Relaxed structures: Pnma SrIn2O4(001) on F-43m GaP(110)

2 cells of SrIn2O4(001) on 3 of GaP(110), with [010] along [1-1-2]; the film is strained by +1.6% and −4.2% in the plane and +1.1% along its normal. The learned potential PET-MAD placed the film on the substrate, for up to three pairs of terminations. DFT then relaxed up to 6 Å on each side of the interface, with the rest of the substrate held and the rest of the film rigid, and the same atoms of each slab alone.

The interface (30 Ga, 32 In, 64 O, 30 P and 16 Sr atoms), relaxed in r2SCAN+rVV10:
172
Lattice="3.8427 5.4344 0 -7.6854 5.4344 0 0 0 56" pbc="T T F"
P -0.006 1.202 7.238
P -3.849 6.637 7.238
P -0.006 6.637 7.238
Ga -1.927 2.338 7.838
Ga -5.77 7.773 7.838
Ga -1.927 7.773 7.838
Ga 0 0.001 9.287
Ga -3.843 5.435 9.287
Ga -0.001 5.435 9.287
P -5.766 4.078 9.373
P -1.923 4.078 9.373
P 1.919 4.078 9.373
P -0.001 1.336 11.265
Ga -1.92 2.704 11.302
P -3.843 6.77 11.265
P -0.001 6.77 11.265
Ga -5.763 8.138 11.302
Ga -1.92 8.138 11.302
Ga 0 0 13.201
P -5.764 4.076 13.201
P -1.921 4.076 13.201
P 1.921 4.076 13.201
Ga -3.843 5.434 13.201
Ga 0 5.434 13.201
P 0 1.359 15.122
Ga -1.921 2.717 15.122
Ga 1.921 2.717 15.122
P -3.843 6.793 15.122
P 0 6.793 15.122
Ga -1.921 8.152 15.122
Ga 0 0 17.043
P -5.764 4.076 17.043
P -1.921 4.076 17.043
P 1.921 4.076 17.043
Ga -3.843 5.434 17.043
Ga 0 5.434 17.043
P 0 1.359 18.965
Ga -1.921 2.717 18.965
Ga 1.921 2.717 18.965
P -3.843 6.793 18.965
P 0 6.793 18.965
Ga -1.921 8.152 18.965
Ga 3.804 5.398 20.837
P -1.917 4.093 20.911
P 1.883 4.053 20.874
Ga -3.878 5.393 20.88
Ga -0.007 5.471 20.915
P -1.968 9.469 20.909
Ga -5.766 8.028 22.722
P -0.085 1.371 22.77
P -3.895 6.634 22.847
P -0.008 6.913 22.803
Ga -2.047 8.086 22.849
Ga -1.947 2.85 22.923
Ga -3.924 10.395 24.132
P 1.782 3.916 24.633
Ga 0.094 5.555 24.667
P -1.916 4.285 24.854
P -2.093 9.303 24.86
Ga -4.129 5.477 24.954
O -1.443 3.506 26.253
O 0.558 6.205 26.395
Sr 0.745 2.193 27.082
Sr 2.591 4.917 27.327
O -2.353 6.495 27.429
O -4.333 3.735 27.574
In -4.34 5.84 27.558
In -2.45 8.542 27.581
In -2.781 2.496 27.728
In -0.813 5.278 27.828
O -6.617 5.332 27.921
O -4.645 8.077 27.941
O -1.148 1.504 28.638
O 0.748 4.107 28.675
O -2.055 4.132 29.189
O -0.12 6.821 29.248
O -4.426 5.848 29.741
O -2.509 8.552 29.776
In -6.503 5.271 30.127
In -4.595 7.984 30.137
In -0.543 3.05 30.193
In 1.368 5.786 30.27
Sr -4.014 3.5 30.631
Sr -2.107 6.212 30.683
O 3.018 4.64 30.824
O 1.1 1.908 30.853
O -1.938 2.026 31.462
O -0.031 4.718 31.463
O -5.804 4.754 32.175
O -3.882 7.471 32.175
O -2.748 4.631 32.742
O -0.827 7.349 32.742
Sr -0.146 0.754 32.928
Sr 1.775 3.471 32.928
In -2.682 2.545 33.436
In -0.76 5.263 33.436
In -4.391 5.792 33.459
In -2.47 8.509 33.459
O -0.549 3.073 33.833
O 1.372 5.79 33.833
O -5.939 6.899 34.495
O -4.018 9.617 34.495
O -5 4.182 34.923
O -3.079 6.899 34.923
O -2.704 2.574 35.585
O -0.782 5.291 35.585
In -0.573 3.101 35.981
In -6.546 5.29 35.96
In 1.348 5.818 35.981
In -4.625 8.007 35.96
Sr -3.105 4.895 36.492
Sr -1.183 7.612 36.492
O -0.506 1.014 36.675
O 1.416 3.732 36.675
O -5.133 6.329 37.243
O -3.212 9.046 37.243
O -1.291 3.611 37.994
O 0.63 6.328 37.994
O -4.348 3.732 38.562
O -2.427 6.449 38.562
Sr 0.739 2.179 38.744
Sr 2.661 4.896 38.744
In -2.704 2.572 39.278
In -0.783 5.289 39.278
In -4.416 5.818 39.257
In -2.494 8.535 39.257
O -6.547 5.29 39.651
O -4.625 8.008 39.651
O -1.155 1.466 40.313
O 0.766 4.184 40.313
O -2.096 4.183 40.743
O -0.174 6.9 40.743
O -4.394 5.79 41.404
O -2.473 8.507 41.404
In -0.547 3.076 41.778
In -6.525 5.263 41.8
In 1.374 5.794 41.778
In -4.603 7.98 41.8
Sr -3.992 3.47 42.31
Sr -2.07 6.187 42.31
O 1.094 1.915 42.496
O 3.016 4.632 42.496
O -1.96 2.037 43.061
O -0.038 4.755 43.061
O -5.798 4.75 43.78
O -3.877 7.467 43.78
O -2.737 4.624 44.385
O -0.816 7.341 44.385
Sr -0.122 0.74 44.569
Sr 1.799 3.457 44.569
In -2.698 2.559 45.091
In -0.777 5.277 45.091
In -4.409 5.806 45.069
In -2.488 8.524 45.069
O -0.576 3.097 45.421
O 1.345 5.814 45.421
O -5.939 6.89 46.116
O -4.018 9.607 46.116
O -4.875 4.099 46.437
O -2.954 6.816 46.437
O -2.593 2.485 47.4
O -0.672 5.202 47.4
In -0.33 2.927 47.5
In 1.591 5.644 47.5
In -6.459 5.221 47.728
In -4.537 7.939 47.728
Sr -3.077 4.866 47.927
Sr -1.155 7.583 47.927
O -0.455 0.977 48.174
O 1.466 3.695 48.174
O -4.852 6.125 48.71
O -2.93 8.842 48.71

The strained slab of Pnma SrIn2O4(001) alone (32 In, 64 O and 16 Sr atoms), relaxed in r2SCAN+rVV10:
112
Lattice="3.8427 5.4344 0 -7.6854 5.4344 0 0 0 35.84" pbc="T T F"
O -1.16 3.363 6.831
O 0.761 6.08 6.831
O -4.443 3.646 7.366
O -2.522 6.363 7.365
Sr 0.617 2.106 7.604
Sr 2.538 4.823 7.604
In -2.763 2.458 7.824
In -0.842 5.176 7.825
In -4.322 5.598 8.036
In -2.401 8.315 8.036
O -6.583 5.159 8.142
O -4.662 7.876 8.142
O -1.174 1.334 9.101
O 0.748 4.051 9.101
O -2.241 4.127 9.421
O -0.32 6.844 9.421
O -4.557 5.764 10.114
O -2.636 8.481 10.114
In -0.705 3.04 10.472
In -6.678 5.226 10.456
In 1.216 5.757 10.472
In -4.757 7.943 10.455
Sr -4.108 3.409 10.979
Sr -2.187 6.126 10.98
O 0.966 1.858 11.153
O 2.888 4.576 11.153
O -2.096 1.985 11.752
O -0.174 4.702 11.752
O -5.944 4.705 12.476
O -4.022 7.423 12.476
O -2.888 4.583 13.044
O -0.967 7.301 13.044
Sr -0.286 0.706 13.229
Sr 1.635 3.423 13.229
In -2.822 2.497 13.737
In -0.9 5.215 13.737
In -4.531 5.744 13.761
In -2.61 8.461 13.761
O -0.689 3.025 14.134
O 1.232 5.742 14.134
O -6.079 6.851 14.796
O -4.158 9.569 14.796
O -5.14 4.134 15.224
O -3.219 6.851 15.224
O -2.844 2.525 15.886
O -0.922 5.243 15.886
In -0.713 3.053 16.282
In -6.686 5.241 16.261
In 1.208 5.77 16.282
In -4.765 7.959 16.261
Sr -3.245 4.847 16.794
Sr -1.323 7.564 16.794
O -0.646 0.966 16.976
O 1.276 3.683 16.976
O -5.273 6.281 17.544
O -3.352 8.998 17.544
O -1.431 3.563 18.295
O 0.491 6.28 18.295
O -4.488 3.684 18.863
O -2.567 6.401 18.863
Sr 0.599 2.131 19.045
Sr 2.521 4.848 19.045
In -2.844 2.524 19.579
In -0.923 5.241 19.579
In -4.556 5.769 19.558
In -2.634 8.487 19.558
O -6.687 5.242 19.953
O -4.765 7.96 19.953
O -1.295 1.418 20.614
O 0.626 4.136 20.614
O -2.236 4.135 21.044
O -0.314 6.852 21.044
O -4.535 5.742 21.706
O -2.613 8.459 21.706
In -0.687 3.028 22.079
In -6.665 5.215 22.102
In 1.234 5.746 22.079
In -4.743 7.932 22.102
Sr -4.132 3.422 22.611
Sr -2.21 6.139 22.611
O 0.954 1.867 22.797
O 2.876 4.584 22.797
O -2.1 1.989 23.362
O -0.178 4.707 23.362
O -5.938 4.701 24.081
O -4.017 7.419 24.081
O -2.877 4.576 24.686
O -0.956 7.293 24.686
Sr -0.262 0.692 24.871
Sr 1.659 3.409 24.871
In -2.838 2.511 25.392
In -0.917 5.228 25.392
In -4.549 5.758 25.37
In -2.628 8.475 25.37
O -0.716 3.049 25.722
O 1.205 5.766 25.722
O -6.079 6.842 26.418
O -4.158 9.559 26.418
O -5.015 4.051 26.738
O -3.094 6.768 26.738
O -2.733 2.437 27.701
O -0.812 5.154 27.701
In -0.47 2.879 27.802
In 1.451 5.596 27.802
In -6.598 5.173 28.03
In -4.677 7.891 28.03
Sr -3.217 4.818 28.228
Sr -1.295 7.535 28.228
O -0.595 0.929 28.475
O 1.326 3.647 28.475
O -4.992 6.076 29.011
O -3.07 8.794 29.011
